Relaxed surfaces of BaTh2W6Si6C3 (Cmmm)

Miller indices refer to the conventional cell with roughly a = 6.0 Å, b = 18.0 Å, c = 5.5 Å. A slab's termination, or an adsorbate's site, needn't be the most stable one. Unless it was free, the lattice is the bulk crystal's, which may come from another functional.

A (001) slab with BaTh2 beyond the crystal's formula (3 Ba, 6 C, 12 Si, 6 Th and 12 W atoms), relaxed in r2SCAN:
39
Lattice="5.9903 0 0 2.9951 8.9866 0 0 0 26.7629" pbc="T T F"
Ba 0 0 7.647
Th 2.995 3.038 8.305
Th 5.99 5.948 8.305
Si 2.995 0 9.039
Si 5.99 3.029 9.076
Si 2.995 5.957 9.076
C 0 0 10.466
W 1.481 1.482 10.627
W 4.509 1.481 10.628
W 4.476 7.505 10.628
W 7.504 7.505 10.627
C 2.995 2.972 10.722
W 1.498 4.493 10.708
W 4.493 4.493 10.708
C 5.99 6.015 10.722
Si 2.995 0 12.133
Si 5.99 2.984 12.162
Si 2.995 6.003 12.162
Ba 0 0 13.381
Th 2.995 2.992 13.381
Th 5.99 5.994 13.381
Si 2.995 0 14.63
Si 5.99 2.984 14.601
Si 2.995 6.003 14.601
C 2.995 2.972 16.041
C 5.99 6.015 16.041
W 1.481 1.482 16.136
W 4.509 1.481 16.135
W 1.498 4.493 16.055
W 4.493 4.493 16.055
W 4.476 7.505 16.135
W 7.504 7.505 16.136
C 0 0 16.296
Si 2.995 0 17.724
Si 5.99 3.029 17.686
Si 2.995 5.957 17.686
Th 2.995 3.038 18.458
Th 5.99 5.948 18.458
Ba 0 0 19.116

A (001) slab with Ba2Si2Th4 beyond the crystal's formula (6 Ba, 12 C, 26 Si, 12 Th and 24 W atoms), relaxed in r2SCAN:
80
Lattice="5.9903 0 0 0 17.9732 0 0 0 29.1989" pbc="T T F"
Si 0 14.734 8.044
Ba 0 17.97 8.786
Ba 2.995 8.99 8.869
Th 2.995 14.909 9.343
Th 2.995 3.041 9.527
Th 0 5.949 9.528
Th 0 12.064 9.454
Si 2.995 0.014 10.237
Si 0 3.031 10.294
Si 2.995 5.959 10.299
Si 0 8.992 10.261
Si 2.995 12.009 10.272
Si 0 14.966 10.361
C 2.995 8.995 11.709
C 0 17.971 11.717
W 1.478 1.474 11.84
W 4.512 1.474 11.84
W 1.516 7.512 11.844
W 4.474 7.512 11.844
W 1.512 10.487 11.846
W 4.478 10.487 11.846
W 1.5 16.486 11.831
W 4.49 16.486 11.831
C 2.995 2.971 11.944
W 1.497 4.495 11.929
W 4.493 4.495 11.929
C 0 6.017 11.945
C 0 11.969 11.942
W 1.501 13.481 11.933
W 4.489 13.481 11.933
C 2.995 14.993 11.903
Si 2.995 0.004 13.341
Si 0 8.989 13.343
Si 0 2.985 13.377
Si 2.995 6.001 13.377
Si 2.995 11.97 13.376
Si 0 14.989 13.381
Ba 0 0 14.599
Th 2.995 2.988 14.579
Th 0 6.005 14.579
Ba 2.995 8.987 14.599
Th 0 11.968 14.62
Th 2.995 14.985 14.62
Si 0 2.985 15.818
Si 2.995 6.003 15.823
Si 2.995 11.972 15.822
Si 0 14.988 15.822
Si 0 8.984 15.856
Si 2.995 17.969 15.858
C 2.995 2.981 17.296
W 1.501 4.492 17.266
W 4.489 4.492 17.266
C 0 6.004 17.257
C 0 11.956 17.254
W 1.497 13.478 17.27
W 4.493 13.478 17.27
C 2.995 15.002 17.255
W 1.5 1.488 17.368
W 4.49 1.488 17.368
W 1.512 7.487 17.353
W 4.478 7.487 17.353
W 1.516 10.461 17.355
W 4.474 10.461 17.355
W 1.478 16.499 17.359
W 4.512 16.499 17.359
C 0 0.002 17.482
C 2.995 8.979 17.49
Si 0 3.007 18.838
Si 2.995 5.965 18.927
Si 0 8.982 18.938
Si 2.995 12.015 18.9
Si 0 14.942 18.905
Si 2.995 17.96 18.962
Th 0 5.909 19.745
Th 0 12.024 19.671
Th 2.995 14.933 19.672
Th 2.995 3.065 19.856
Ba 2.995 8.983 20.33
Ba 0 0.003 20.413
Si 0 3.239 21.155

A (001) slab with BaSi2Th2 beyond the crystal's formula (3 Ba, 6 C, 14 Si, 6 Th and 12 W atoms), relaxed in r2SCAN:
41
Lattice="5.9903 0 0 2.9951 8.9866 0 0 0 29.1989" pbc="T T F"
Si 2.996 5.762 8.051
Ba 5.99 0.009 8.783
Th 5.991 5.923 9.346
Th 2.995 3.087 9.456
Si 2.995 0.025 10.245
Si 5.991 3.03 10.27
Si 2.995 5.988 10.362
C 5.99 0.01 11.746
W 1.479 1.492 11.84
W 4.512 1.492 11.841
W 4.494 7.511 11.832
W 7.487 7.512 11.832
W 4.497 4.499 11.931
W 7.484 4.5 11.933
C 5.99 6.013 11.916
C 2.995 2.986 11.952
Si 2.995 0.01 13.334
Si 5.991 2.987 13.371
Si 2.995 6.002 13.378
Ba 0 0 14.599
Th 2.995 2.98 14.599
Th 5.99 6.007 14.6
Si 5.99 2.984 15.821
Si 2.995 5.999 15.828
Si 5.99 8.976 15.865
C 5.99 6 17.247
C 2.995 2.974 17.282
W 1.501 4.487 17.266
W 4.489 4.487 17.268
W 1.499 1.475 17.367
W 4.491 1.475 17.367
W 4.473 7.494 17.358
W 7.506 7.495 17.359
C 2.995 8.977 17.453
Si 5.99 2.999 18.837
Si 2.995 5.957 18.929
Si 5.99 8.961 18.954
Th 5.99 5.899 19.743
Th 2.995 3.064 19.853
Ba 2.995 8.977 20.416
Si 5.989 3.225 21.148

A (001) slab with Ba2Si4Th4 beyond the crystal's formula (6 Ba, 12 C, 28 Si, 12 Th and 24 W atoms), relaxed in r2SCAN:
82
Lattice="9.4726 0 0 -3.7881 11.3659 0 0 0 29.2418" pbc="T T F"
Si -0.89 2.849 8.033
Si 4.457 4.708 8.083
Ba -1.918 5.789 8.732
Ba -3.751 11.273 8.811
Th 5.728 2.037 9.35
Th 1.843 3.766 9.357
Th 3.744 7.45 9.464
Th 0.066 9.487 9.554
Si 2.908 0.954 10.279
Si -0.936 2.845 10.34
Si 0.97 6.649 10.31
Si -2.832 8.524 10.288
Si 2.824 10.399 10.299
Si 4.698 4.729 10.384
C -1.895 5.683 11.746
C -3.778 11.364 11.749
W 4.767 0.031 11.94
W 7.608 0.923 11.852
W 0.971 1.873 11.868
C 5.7 1.898 11.917
W 3.776 2.838 11.933
C 1.883 3.779 11.936
W 6.638 3.806 11.867
W -0.011 4.757 11.865
W 5.695 6.628 11.869
W -0.964 7.534 11.867
W 4.753 9.503 11.86
W -1.891 10.432 11.864
W 2.819 5.667 11.959
C 3.804 7.583 11.951
W 1.903 8.529 11.955
C -0.003 9.475 11.99
Si 2.848 0.939 13.392
Si -0.941 2.835 13.361
Si 4.735 4.735 13.4
Si 0.937 6.637 13.398
Si -2.838 8.531 13.365
Si 2.855 10.424 13.395
Ba 0 0 14.621
Th 5.7 1.901 14.633
Th 1.884 3.779 14.643
Ba -1.894 5.683 14.621
Th 3.801 7.586 14.599
Th -0.015 9.465 14.608
Si 2.829 0.942 15.847
Si 4.747 4.729 15.844
Si 0.949 6.631 15.841
Si 2.836 10.426 15.85
Si 8.522 2.835 15.877
Si 6.625 8.53 15.88
C 5.687 1.891 17.252
W 3.782 2.837 17.287
C 1.881 3.783 17.291
W 2.865 5.699 17.282
C 3.802 7.587 17.306
W 1.908 8.527 17.308
C -0.015 9.468 17.325
W 0.918 11.335 17.302
W 7.575 0.934 17.377
W 0.932 1.863 17.382
W 6.649 3.832 17.375
W -0.01 4.738 17.373
W 5.695 6.609 17.377
W -0.954 7.56 17.375
W 4.713 9.493 17.374
W -1.924 10.443 17.389
C 9.462 0.002 17.493
C -1.893 5.683 17.496
Si 2.86 0.967 18.942
Si 4.714 4.717 18.932
Si 0.986 6.637 18.857
Si 6.621 8.521 18.902
Si 8.517 2.842 18.954
Si 2.777 10.412 18.963
Th 5.618 1.879 19.688
Th 1.941 3.916 19.778
Th 3.841 7.6 19.885
Th -0.044 9.329 19.892
Ba 9.435 0.093 20.431
Ba 7.603 5.577 20.509
Si 1.227 6.658 21.159
Si 6.575 8.517 21.209

A (001) slab with Ba3CSi6Th6W6 beyond the crystal's formula (6 Ba, 10 C, 24 Si, 12 Th and 24 W atoms), relaxed in r2SCAN:
76
Lattice="9.4726 0 0 -3.7881 11.3659 0 0 0 26.7629" pbc="T T F"
Ba 7.573 5.684 7.642
Ba 5.679 11.358 7.633
Th 5.647 1.874 8.296
Th 3.755 7.576 8.287
Th 0.047 9.493 8.308
Th 1.924 3.798 8.399
Si 6.629 8.519 9.034
Si 2.871 0.983 9.102
Si -0.919 2.855 9.067
Si 4.684 4.717 9.106
Si 0.989 6.618 9.096
Si 2.811 10.413 9.074
C -1.881 5.68 10.497
C 5.674 11.362 10.476
W 7.553 0.951 10.629
W 0.899 1.773 10.584
W 6.638 3.808 10.632
W -0.086 4.797 10.595
W 5.739 6.599 10.617
W -0.952 7.592 10.638
W 4.732 9.478 10.609
W -1.903 10.404 10.625
C 5.685 1.911 10.748
W 3.851 2.821 10.695
W 2.883 5.749 10.686
C 3.798 7.569 10.73
W 1.867 8.538 10.691
W 0.94 11.347 10.705
C -0.024 9.468 10.768
Si 2.805 1.002 12.118
Si -0.869 2.862 12.074
Si 4.698 4.73 12.145
Si 0.963 6.57 12.123
Si 6.606 8.519 12.138
Si 2.854 10.415 12.167
Ba 0 0 13.381
Th 5.676 1.886 13.376
Th 1.901 3.788 13.398
Ba -1.894 5.683 13.381
Th 3.784 7.578 13.365
Th 0.008 9.48 13.387
Si 2.83 0.951 14.596
Si -0.921 2.847 14.625
Si 4.721 4.796 14.64
Si 0.987 6.636 14.618
Si 2.88 10.363 14.645
Si 6.553 8.504 14.688
C 5.708 1.898 15.995
C 1.886 3.797 16.032
C -0.001 9.455 16.015
W 4.744 0.019 16.058
W 7.588 0.962 16.138
W 3.817 2.828 16.072
W 6.637 3.774 16.125
W -0.054 4.767 16.146
W 2.801 5.617 16.077
W -0.953 7.558 16.131
W 1.833 8.545 16.068
W -1.868 10.415 16.134
W 0.953 1.888 16.154
W 5.771 6.569 16.168
W 4.786 9.593 16.179
C 0.01 0.004 16.287
C 7.566 5.686 16.266
Si 2.873 0.953 17.689
Si -0.944 2.847 17.729
Si 4.696 4.748 17.667
Si 1.001 6.648 17.657
Si 6.603 8.511 17.696
Si 2.813 10.383 17.661
Th 3.761 7.568 18.364
Th 5.637 1.873 18.455
Th 1.929 3.79 18.475
Th 0.038 9.492 18.467
Ba 0.005 0.008 19.13
Ba -1.889 5.682 19.121

A (001) slab with Ba3CSi6Th6W6 beyond the crystal's formula (6 Ba, 10 C, 24 Si, 12 Th and 24 W atoms), relaxed in r2SCAN:
76
Lattice="5.9903 0 0 0 17.9732 0 0 0 26.7629" pbc="T T F"
Ba 2.995 8.983 7.631
Ba 0 17.961 7.644
Th 2.995 3.026 8.303
Th 0 5.943 8.315
Th 2.995 14.939 8.279
Th 0 12.01 8.4
Si 2.995 17.965 9.035
Si 0 3.026 9.079
Si 2.995 5.961 9.069
Si 0 9.003 9.051
Si 2.995 12.02 9.131
Si 0 14.92 9.095
C 2.995 9.006 10.508
C 0 17.962 10.478
W 1.48 1.473 10.623
W 4.51 1.473 10.623
W 1.514 7.497 10.628
W 4.476 7.497 10.628
W 1.548 10.421 10.604
W 4.442 10.421 10.604
W 1.476 16.48 10.624
W 4.514 16.48 10.624
C 2.995 2.968 10.727
W 1.5 4.496 10.701
W 4.49 4.496 10.701
W 1.515 13.515 10.699
W 4.476 13.515 10.699
C 2.995 14.954 10.725
C 0 6.015 10.765
Si 0 9.043 12.1
Si 2.995 11.972 12.088
Si 0 14.944 12.145
Si 2.995 17.96 12.123
Si 0 2.979 12.155
Si 2.995 5.999 12.183
Ba 0 0 13.381
Th 2.995 3.006 13.37
Th 0 5.98 13.38
Ba 2.995 8.987 13.381
Th 0 11.993 13.383
Th 2.995 14.967 13.393
Si 2.995 0.013 14.64
Si 0 3.029 14.618
Si 2.995 11.974 14.58
Si 0 14.995 14.608
Si 2.995 6.001 14.675
Si 0 8.93 14.662
C 2.995 3.019 16.038
C 0 11.959 15.998
C 2.995 15.005 16.036
W 1.476 1.493 16.139
W 4.514 1.493 16.139
W 1.515 4.459 16.064
W 4.476 4.459 16.064
W 1.514 10.476 16.135
W 4.476 10.476 16.135
W 1.5 13.477 16.062
W 4.49 13.477 16.062
W 1.48 16.5 16.14
W 4.51 16.5 16.14
W 1.548 7.553 16.159
W 4.442 7.553 16.159
C 0 0.011 16.285
C 2.995 8.967 16.255
Si 2.995 5.953 17.632
Si 2.995 0.008 17.728
Si 0 3.053 17.668
Si 0 8.97 17.712
Si 2.995 12.012 17.693
Si 0 14.947 17.684
Th 0 5.963 18.363
Th 0 12.03 18.448
Th 2.995 3.034 18.484
Th 2.995 14.948 18.46
Ba 0 0.012 19.119
Ba 2.995 8.99 19.132
